Relaxed crystal structures

LaNi12 (I4/mmm), relaxed in r2SCAN:
{"group": "I4/mmm", "cell": {"a": 8.26, "c": 4.665}, "sites": [["La", "2a", 0, 0, 0], ["Ni", "8f", 0.25, 0.25, 0.25], ["Ni", "8i", 0.3573, 0, 0], ["Ni", "8j", 0.2643, 0.5, 0]]}

Ni20Cd9 (P321), relaxed in r2SCAN:
{"group": "P321", "cell": {"a": 4.968, "c": 18.986}, "sites": [["Ni", "1a", 0, 0, 0], ["Ni", "3e", 0.4999, 0, 0], ["Ni", "2d", "1/3", "2/3", 0.1047], ["Ni", "6g", 0.833, 0.666, 0.1052], ["Ni", "2d", "1/3", "2/3", 0.7898], ["Ni", "6g", 0.1671, 0.3343, 0.209], ["Cd", "2d", "1/3", "2/3", 0.644], ["Cd", "2c", 0, 0, 0.3298], ["Cd", "2d", "1/3", "2/3", 0.3311], ["Cd", "3f", 0.3312, 0, 0.5]]}

MgNi2Pb (Fm-3m), relaxed in r2SCAN:
{"group": "Fm-3m", "cell": {"a": 6.231}, "sites": [["Mg", "4a", 0, 0, 0], ["Pb", "4b", 0.5, 0.5, 0.5], ["Ni", "8c", 0.25, 0.25, 0.25]]}

Mg2Ni4SnSb (P4/mmm), relaxed in r2SCAN:
{"group": "P4/mmm", "cell": {"a": 4.32, "c": 6.109}, "sites": [["Sn", "1a", 0, 0, 0], ["Sb", "1d", 0.5, 0.5, 0.5], ["Mg", "1c", 0.5, 0.5, 0], ["Mg", "1b", 0, 0, 0.5], ["Ni", "4i", 0, 0.5, 0.2536]]}

Mg2Ni4SnSb (P4/mmm), relaxed in PBEsol:
{"group": "P4/mmm", "cell": {"a": 4.306, "c": 6.095}, "sites": [["Sn", "1a", 0, 0, 0], ["Sb", "1d", 0.5, 0.5, 0.5], ["Mg", "1c", 0.5, 0.5, 0], ["Mg", "1b", 0, 0, 0.5], ["Ni", "4i", 0, 0.5, 0.2542]]}
